Relaxed structures from a DFT study of these cases:
- tetrakis(dimethylamido)hafnium adsorbed on a full inhibitor layer of trimethoxy(propyl)silane (bound by Si(nPr)(OMe)3 + H* → SiC5H13O2* + CH4O; 2.3 per nm²) on hydroxylated monoclinic ZrO2(-111), with 4.5 bridging OH per nm²
- the reaction O-H* + Hf(NMe2)4 → O-Hf(NMe2)3* + HNMe2 (Hf(NMe2)4 = tetrakis(dimethylamido)hafnium) at a full inhibitor layer of trimethoxy(propyl)silane (bound by Si(nPr)(OMe)3 + H* → SiC5H13O2* + CH4O; 2.3 per nm²) on hydroxylated monoclinic ZrO2(-111), with 4.5 bridging OH per nm²
- the reaction [C5H13O2Si]* + Hf(NMe2)4 → NMe2* + [C5H13O2Si]Hf(NMe2)3* (Hf(NMe2)4 = tetrakis(dimethylamido)hafnium) at a full inhibitor layer of trimethoxy(propyl)silane (bound by Si(nPr)(OMe)3 + H* → SiC5H13O2* + CH4O; 2.3 per nm²) on hydroxylated monoclinic ZrO2(-111), with 4.5 bridging OH per nm²
- tetrakis(dimethylamido)hafnium adsorbed on a full inhibitor layer of trimethoxy(propyl)silane (bound by Si(nPr)(OMe)3 + H* → SiC5H13O2* + CH4O; 2.3 per nm²), less one molecule per cell, on hydroxylated monoclinic ZrO2(-111), with 4.5 bridging OH per nm²
- the reaction O-H* + Hf(NMe2)4 → O-Hf(NMe2)3* + HNMe2 (Hf(NMe2)4 = tetrakis(dimethylamido)hafnium) at a full inhibitor layer of trimethoxy(propyl)silane (bound by Si(nPr)(OMe)3 + H* → SiC5H13O2* + CH4O; 2.3 per nm²), less one molecule per cell, on hydroxylated monoclinic ZrO2(-111), with 4.5 bridging OH per nm²
- the reaction O-[C5H13O2Si]* + Hf(NMe2)4 → O-Hf(NMe2)3* + [C5H13O2Si]NMe2* (Hf(NMe2)4 = tetrakis(dimethylamido)hafnium) at a full inhibitor layer of trimethoxy(propyl)silane (bound by Si(nPr)(OMe)3 + H* → SiC5H13O2* + CH4O; 2.3 per nm²), less one molecule per cell, on hydroxylated monoclinic ZrO2(-111), with 4.5 bridging OH per nm²

They can include metastable forms and reference structures, such as a clean host or a free molecule. Learned potentials proposed many of the starting structures, and made any amorphous part.

A slab (C10H36O82Si2Zr36), relaxed in r2SCAN+rVV10 with the first 45 atoms held:
166
Lattice="11.9703 0 0 -4.9808 11.1149 0 0 0 30" pbc="T T F"
H 0.136 2.003 6.001
H 6.455 5.707 6.001
H 0.808 9.414 6
H 7.439 2.711 6.131
H 1.79 6.416 6.131
H -3.862 10.115 6.135
O -0.314 2.757 6.399
O 6.005 6.461 6.4
O 0.357 10.167 6.4
O 7.946 3.331 6.665
O 2.297 7.037 6.664
O -3.355 10.739 6.665
O 10.665 0.424 7.316
O 5.014 4.129 7.315
O -0.636 7.834 7.316
O 4.149 0.677 7.63
O 8.146 0.699 7.563
Zr 9.684 2.355 7.648
O -1.501 4.382 7.631
O 2.496 4.404 7.561
Zr 4.033 6.059 7.648
O -3.155 8.109 7.562
O 4.819 8.087 7.63
Zr -1.617 9.764 7.648
Zr 3.741 2.632 8.046
Zr -1.91 6.337 8.046
Zr 4.411 10.042 8.046
Zr 6.226 0.108 8.101
Zr 0.575 3.813 8.1
Zr 6.894 7.518 8.101
O 1.751 2.014 8.175
O 8.07 5.719 8.178
O 2.42 9.424 8.178
Zr 0.501 0.4 8.405
Zr 6.821 4.106 8.405
Zr 1.17 7.811 8.405
O 5.89 2.14 8.743
O 0.24 5.845 8.743
O 6.559 9.55 8.743
O -0.659 2.231 9.026
O 5.661 5.936 9.027
O 0.01 9.641 9.027
O 8.57 3.07 9.241
O 2.919 6.775 9.241
O -2.731 10.48 9.241
O 3.793 2.986 9.989
O -1.863 6.697 9.986
O 4.45 10.415 9.998
O 6.678 0.174 10.319
O 1.018 3.871 10.304
O 7.344 7.582 10.315
O 0.25 0.324 10.539
O 6.573 4.011 10.538
O 0.925 7.737 10.539
Zr 5.568 2.022 10.857
Zr -0.106 5.739 10.862
Zr 6.196 9.454 10.873
O 4.254 0.476 11.098
O -1.398 4.17 11.135
Zr 6.065 6.015 11.113
O 4.924 7.869 11.096
Zr -0.259 2.322 11.162
Zr 0.407 9.742 11.153
Zr 8.618 3.509 11.285
Zr 2.964 7.233 11.264
Zr -2.685 10.964 11.265
O 9.741 1.728 11.391
O 4.091 5.429 11.365
O -1.568 9.164 11.394
Zr 8.45 0.16 11.633
Zr 2.778 3.865 11.563
Zr -2.856 7.58 11.571
O 1.803 1.861 11.917
O 8.141 5.533 11.91
O 2.475 9.273 11.919
O 7.293 1.966 12.093
O 1.638 5.674 12.051
O -4.008 9.414 12.06
O 4.593 3 12.448
O -1.049 6.739 12.426
O 5.223 10.383 12.471
O 6.092 6.359 13.138
O -0.252 2.66 13.193
O 0.425 10.124 13.186
O 3.25 7.239 13.425
O 8.895 3.547 13.549
O -2.384 11.035 13.506
O -3.179 7.479 13.649
O 2.478 3.768 13.666
O 8.161 0.061 13.792
Zr 7.84 5.443 14.042
Zr 2.179 9.13 14.035
Zr 1.469 1.76 14.085
Zr -3.66 9.444 14.31
Zr 4.537 3.322 14.398
O 0.042 5.218 14.439
Zr 2.045 5.709 14.371
Zr -1.083 7.03 14.431
O 6.35 8.842 14.44
O 5.697 1.491 14.535
Zr 7.642 2.021 14.507
O 0.965 7.571 14.536
Zr 5.208 10.587 14.538
O 0.256 0.141 14.561
O 6.57 3.885 14.579
Zr 5.059 7.202 14.621
Zr -1.252 3.682 14.714
Zr -0.611 11.045 14.717
O 4.132 5.341 15.023
O -2.344 5.523 15.033
O -1.569 9.079 15.008
O 9.976 1.604 15.111
O 3.297 1.8 15.14
O 3.95 8.941 15.09
O 0.514 2.815 15.698
O 6.796 6.471 15.697
O 1.148 10.088 15.681
H 1.043 3.537 16.111
H 7.327 7.206 16.065
O -3.609 8.872 16.287
H 0.877 9.429 16.33
O 1.84 5.143 16.352
O 7.848 1.712 16.502
O 9.655 3.452 16.578
O 4.643 10.939 16.645
Si 9.481 1.626 16.745
O -1.053 7.585 16.734
H 2.685 5.088 16.808
O -1.314 10.57 16.787
Si -2.071 8.979 16.85
H 7.81 4.282 17.034
H 3.1 9.7 17.232
C 8.837 4.274 17.406
H 9.224 5.29 17.404
H 0.125 6.048 17.405
H 5.057 0.706 17.644
H -0.42 1.182 17.644
C 4.033 10.108 17.621
C 4.037 0.361 17.836
H 3.352 1.209 17.831
C -0.492 6.842 17.824
H 4.71 9.291 17.883
C 10.693 1.591 18.205
H -0.679 3.667 18.279
H 8.835 3.877 18.424
H 0.144 7.493 18.43
H -1.27 6.423 18.462
H 3.814 10.687 18.521
H 7.499 9.639 18.56
C -2.454 8.919 18.707
H 1.322 2.328 18.843
H -0.978 10.974 18.8
H 10.444 0.797 18.913
H -2.806 7.897 18.904
H -3.326 10.911 18.86
C -0.775 2.821 18.961
C -3.572 9.88 19.132
H -1.581 9.043 19.36
C 0.581 2.57 19.611
H 10.475 3.118 19.731
H 0.938 3.447 20.157
H 0.544 1.731 20.31
C -3.872 9.817 20.625
H 7.84 8.798 20.927
H 7.264 10.467 20.897
H -3.005 10.123 21.216

A slab (C18H60HfN4O82Si2Zr36), relaxed in r2SCAN+rVV10 with the first 45 atoms held:
203
Lattice="11.9703 0 0 -4.9808 11.1149 0 0 0 32.5" pbc="T T F"
H 0.136 2.003 6.001
H 6.455 5.707 6.001
H 0.808 9.414 6
H 7.439 2.711 6.131
H 1.79 6.416 6.131
H -3.862 10.115 6.135
O -0.314 2.757 6.399
O 6.005 6.461 6.4
O 0.357 10.167 6.4
O 7.946 3.331 6.665
O 2.297 7.037 6.664
O -3.355 10.739 6.665
O 10.665 0.424 7.316
O 5.014 4.129 7.315
O -0.636 7.834 7.316
O 4.149 0.677 7.63
O 8.146 0.699 7.563
Zr 9.684 2.355 7.648
O -1.501 4.382 7.631
O 2.496 4.404 7.561
Zr 4.033 6.059 7.648
O -3.155 8.109 7.562
O 4.819 8.087 7.63
Zr -1.617 9.764 7.648
Zr 3.741 2.632 8.046
Zr -1.91 6.337 8.046
Zr 4.411 10.042 8.046
Zr 6.226 0.108 8.101
Zr 0.575 3.813 8.1
Zr 6.894 7.518 8.101
O 1.751 2.014 8.175
O 8.07 5.719 8.178
O 2.42 9.424 8.178
Zr 0.501 0.4 8.405
Zr 6.821 4.106 8.405
Zr 1.17 7.811 8.405
O 5.89 2.14 8.743
O 0.24 5.845 8.743
O 6.559 9.55 8.743
O -0.659 2.231 9.026
O 5.661 5.936 9.027
O 0.01 9.641 9.027
O 8.57 3.07 9.241
O 2.919 6.775 9.241
O -2.731 10.48 9.241
O 3.803 3.011 9.974
O -1.863 6.693 9.993
O 4.45 10.427 10
O 6.676 0.171 10.315
O 1.012 3.882 10.304
O 7.357 7.575 10.318
O 0.247 0.313 10.543
O 6.575 4.019 10.537
O 0.929 7.746 10.54
Zr 5.574 2.019 10.854
Zr -0.113 5.741 10.864
Zr 6.197 9.457 10.876
O 4.921 7.875 11.049
O 4.245 0.47 11.073
Zr 6.074 6.015 11.116
Zr 0.408 9.75 11.144
Zr -0.267 2.325 11.164
O -1.393 4.165 11.153
Zr 2.973 7.261 11.249
Zr 8.611 3.493 11.29
Zr -2.685 10.947 11.259
O 9.745 1.723 11.379
O 4.104 5.446 11.403
O -1.566 9.151 11.39
Zr 2.785 3.874 11.535
Zr -2.854 7.571 11.59
Zr 8.449 0.176 11.652
O 1.791 1.867 11.881
O 8.165 5.509 11.933
O 2.483 9.302 11.916
O 1.646 5.695 12.044
O 7.301 1.975 12.056
O -4.008 9.39 12.089
O 4.549 2.949 12.419
O -1.05 6.731 12.445
O 5.224 10.36 12.482
O 6.161 6.501 13.104
O -0.319 2.593 13.22
O 0.454 10.163 13.173
O 3.254 7.313 13.404
O -2.373 11.015 13.472
O 8.948 3.499 13.647
O 2.463 3.769 13.625
O -3.155 7.455 13.694
O 8.199 0.139 13.846
Zr 1.495 1.747 14.014
Zr 2.189 9.163 14.029
Zr 7.87 5.447 14.053
O 6.522 3.938 14.297
Zr 2.054 5.734 14.293
Zr -3.639 9.438 14.341
Zr 4.513 3.332 14.364
O 0.032 5.198 14.421
O 0.278 0.149 14.525
Zr -1.084 6.995 14.458
O 0.97 7.582 14.514
O 6.376 8.866 14.536
O 5.698 1.52 14.568
Zr 5.066 7.248 14.575
Zr 5.216 10.627 14.551
Zr 7.628 2.118 14.671
Zr -0.605 11.065 14.686
Zr -1.216 3.639 14.792
O 4.119 5.388 14.869
O -1.547 9.083 14.977
O 3.288 1.779 15.083
O -2.343 5.469 15.15
O 3.944 9.004 15.11
O 9.896 1.528 15.456
O 0.641 2.84 15.593
O 6.755 6.413 15.682
O 1.177 10.131 15.682
H 1.181 3.571 15.981
H 7.3 7.099 16.11
O 1.876 5.136 16.282
H 0.955 9.459 16.334
H 5.651 4.005 16.434
O -3.511 8.865 16.365
O 7.489 2.562 16.563
H 2.716 5.07 16.744
O -0.89 7.635 16.726
O 5.353 10.726 16.725
O -1.3 10.606 16.754
O 10.305 3.256 16.93
H 3.961 3.476 16.884
Si -1.963 8.992 16.87
H 0.642 0.767 16.963
H 7.852 0.098 17.109
Si 10.367 1.435 17.106
C 4.88 4.014 17.212
H 0.823 6.636 17.245
H 4.593 5.075 17.32
H 6.561 9.151 17.29
H -0.171 4.632 17.358
H 4.792 8.864 17.38
H 4.495 1.249 17.452
C 5.596 9.592 17.543
C -1.134 4.292 17.75
H -1.844 5.117 17.75
C 0.101 7.308 17.705
C 4.265 0.246 17.816
C 0.124 1.183 17.833
H 1.076 3.145 18.04
H 6.611 5.817 18.122
H 0.613 8.213 18.053
H 0.211 10.882 18.135
C 8.1 0.185 18.162
H 8.123 6.712 18.255
N 9.084 1.266 18.416
H 2.091 1.793 18.37
N 5.41 3.479 18.424
H 0.017 0.32 18.493
C 1.075 2.171 18.524
H 3.476 10.332 18.52
Hf 7.414 2.981 18.586
H -0.347 6.826 18.576
H 5.594 9.858 18.6
H 3.583 0.318 18.66
H 7.176 0.391 18.714
H -0.984 3.94 18.769
C 7.445 6.03 18.79
C -2.079 8.891 18.771
H -2.19 7.826 19.005
H 7.807 9.253 19.101
N 8.119 4.808 19.193
H -1.128 9.172 19.24
H -3.192 10.691 19.237
H 3.516 3.22 19.326
C 4.475 3.731 19.499
C -3.21 9.626 19.481
H 4.246 4.808 19.578
H 7.057 6.576 19.666
H 10.427 0.291 19.799
H 5.35 0.932 19.83
C 9.661 1.068 19.768
H -2.106 5.834 19.823
C 0.873 2.344 20.026
H 10.117 1.99 20.126
C 9.118 5.111 20.188
H -0.039 2.893 20.268
H 8.859 0.803 20.453
H 0.816 1.378 20.535
N 6.938 2.15 20.456
H 1.701 2.902 20.468
H 4.882 3.405 20.453
H 9.673 4.221 20.498
C 5.975 1.103 20.704
H 6.444 0.141 20.985
C -3.16 9.458 20.995
H 8.666 5.552 21.091
H -3.197 8.4 21.269
H -2.233 9.871 21.404
H 5.298 1.368 21.531
H -3.995 9.961 21.49
H 8.245 3.34 21.613
C 7.485 2.572 21.728
H 7.946 1.734 22.281
H 6.7 2.981 22.385

A slab (C18H60HfN4O82Si2Zr36), relaxed in r2SCAN+rVV10 with the first 45 atoms held:
203
Lattice="11.9703 0 0 -4.9808 11.1149 0 0 0 32.5" pbc="T T F"
H 0.136 2.003 6.001
H 6.455 5.707 6.001
H 0.808 9.414 6
H 7.439 2.711 6.131
H 1.79 6.416 6.131
H -3.862 10.115 6.135
O -0.314 2.757 6.399
O 6.005 6.461 6.4
O 0.357 10.167 6.4
O 7.946 3.331 6.665
O 2.297 7.037 6.664
O -3.355 10.739 6.665
O 10.665 0.424 7.316
O 5.014 4.129 7.315
O -0.636 7.834 7.316
O 4.149 0.677 7.63
O 8.146 0.699 7.563
Zr 9.684 2.355 7.648
O -1.501 4.382 7.631
O 2.496 4.404 7.561
Zr 4.033 6.059 7.648
O -3.155 8.109 7.562
O 4.819 8.087 7.63
Zr -1.617 9.764 7.648
Zr 3.741 2.632 8.046
Zr -1.91 6.337 8.046
Zr 4.411 10.042 8.046
Zr 6.226 0.108 8.101
Zr 0.575 3.813 8.1
Zr 6.894 7.518 8.101
O 1.751 2.014 8.175
O 8.07 5.719 8.178
O 2.42 9.424 8.178
Zr 0.501 0.4 8.405
Zr 6.821 4.106 8.405
Zr 1.17 7.811 8.405
O 5.89 2.14 8.743
O 0.24 5.845 8.743
O 6.559 9.55 8.743
O -0.659 2.231 9.026
O 5.661 5.936 9.027
O 0.01 9.641 9.027
O 8.57 3.07 9.241
O 2.919 6.775 9.241
O -2.731 10.48 9.241
O 3.802 3.009 9.976
O -1.863 6.692 9.994
O 4.45 10.425 9.998
O 6.676 0.173 10.317
O 1.012 3.882 10.307
O 7.357 7.575 10.32
O 0.248 0.314 10.545
O 6.575 4.019 10.539
O 0.928 7.745 10.542
Zr 5.572 2.021 10.856
Zr -0.113 5.741 10.866
Zr 6.201 9.454 10.874
O 4.246 0.471 11.081
Zr 6.073 6.016 11.117
O 4.921 7.875 11.053
Zr 0.407 9.75 11.149
Zr -0.265 2.324 11.167
O -1.392 4.165 11.157
Zr 2.972 7.26 11.249
Zr 8.613 3.494 11.29
Zr -2.685 10.947 11.262
O 9.745 1.724 11.379
O 4.101 5.448 11.4
O -1.566 9.151 11.39
Zr 2.785 3.874 11.538
Zr 8.448 0.174 11.644
Zr -2.852 7.57 11.592
O 1.794 1.866 11.886
O 8.166 5.509 11.936
O 2.479 9.303 11.917
O 1.645 5.693 12.048
O 7.3 1.976 12.06
O -4.005 9.39 12.089
O 4.551 2.961 12.419
O -1.05 6.731 12.449
O 5.224 10.361 12.472
O 6.157 6.49 13.106
O -0.315 2.591 13.223
O 0.443 10.148 13.184
O 3.245 7.315 13.405
O -2.366 11.016 13.482
O 8.945 3.497 13.645
O 2.464 3.766 13.632
O -3.154 7.454 13.698
O 8.195 0.132 13.834
Zr 1.499 1.748 14.022
Zr 2.181 9.16 14.031
Zr 7.868 5.445 14.055
O 6.524 3.935 14.326
Zr 2.05 5.735 14.298
Zr -3.637 9.438 14.344
Zr 4.515 3.331 14.368
O 0.029 5.196 14.424
O 0.282 0.148 14.518
O 5.689 1.51 14.52
Zr -1.087 6.992 14.466
O 0.965 7.58 14.526
O 6.376 8.865 14.517
Zr 5.222 10.624 14.534
Zr 7.622 2.094 14.639
Zr 5.062 7.25 14.573
Zr -0.607 11.059 14.708
Zr -1.219 3.635 14.793
O 4.117 5.395 14.866
O -1.553 9.082 14.996
O 3.293 1.777 15.105
O 3.943 9.009 15.107
O -2.348 5.463 15.154
O 9.897 1.519 15.44
O 0.638 2.837 15.602
O 6.759 6.43 15.68
O 1.179 10.14 15.691
H 1.17 3.569 15.996
H 7.308 7.122 16.096
O 1.862 5.148 16.29
O -3.527 8.855 16.368
H 0.952 9.479 16.354
O 7.449 2.45 16.547
H 5.677 4.168 16.479
O -0.908 7.62 16.738
O 5.388 10.714 16.697
H 3.957 3.639 16.771
H 2.699 5.097 16.76
O -1.297 10.58 16.795
O 10.289 3.238 16.922
Si -1.982 8.974 16.889
H 0.63 0.738 17.002
Si 10.358 1.426 17.093
H 3.147 10.935 17.068
C 4.868 4.106 17.214
H 0.808 6.63 17.267
H 6.485 9.072 17.279
H 4.591 5.157 17.423
H 4.7 8.906 17.394
H 4.37 1.264 17.523
H -0.24 4.626 17.459
C 5.553 9.581 17.533
C 0.076 7.293 17.725
C -1.211 4.256 17.8
H -1.935 5.069 17.801
C 4.174 0.254 17.884
C 0.098 1.175 17.853
H 6.85 5.632 17.928
C 8.105 0.132 18.106
H 1.029 3.145 18.058
H 0.576 8.201 18.085
H 7.061 0.437 18.29
H 8.384 6.39 18.324
H 0.123 10.941 18.262
N 9.078 1.208 18.391
H 2.058 1.798 18.366
N 5.278 3.388 18.372
H -0.033 0.327 18.529
C 1.046 2.169 18.539
Hf 7.236 2.744 18.55
H -0.378 6.801 18.588
H 5.589 9.868 18.583
H 3.449 0.295 18.694
C 7.57 5.769 18.733
H 3.297 10.378 18.746
H -1.103 3.87 18.813
C -2.127 8.841 18.788
H 3.256 3.397 18.936
H -2.21 7.77 19.006
H 7.743 9.144 19.072
N 8.051 4.5 19.235
H -1.193 9.145 19.279
H -3.296 10.601 19.278
C 4.252 3.469 19.388
H 7.087 6.36 19.532
C -3.294 9.528 19.489
C 9.664 1.058 19.743
H 10.228 0.127 19.864
H 10.346 1.881 19.933
H 4.282 4.426 19.936
C 0.877 2.339 20.047
H 1.449 10.809 20.035
H 4.356 2.662 20.113
H -2.183 5.313 20.136
N 6.71 1.772 20.345
H 0.002 2.936 20.316
C 8.907 4.694 20.377
H 8.87 1.091 20.488
H 0.782 1.371 20.549
H 1.742 2.848 20.476
C 6.372 0.45 20.817
H 9.269 3.742 20.775
C -3.282 9.315 20.999
H 5.348 0.419 21.226
H 6.655 3.723 21.17
H 8.38 5.211 21.197
H -3.309 8.248 21.238
H -2.373 9.729 21.445
C 6.581 2.681 21.48
H -4.139 9.789 21.485
H 7.038 0.12 21.636
H 5.609 2.557 21.982
H 7.356 2.494 22.243
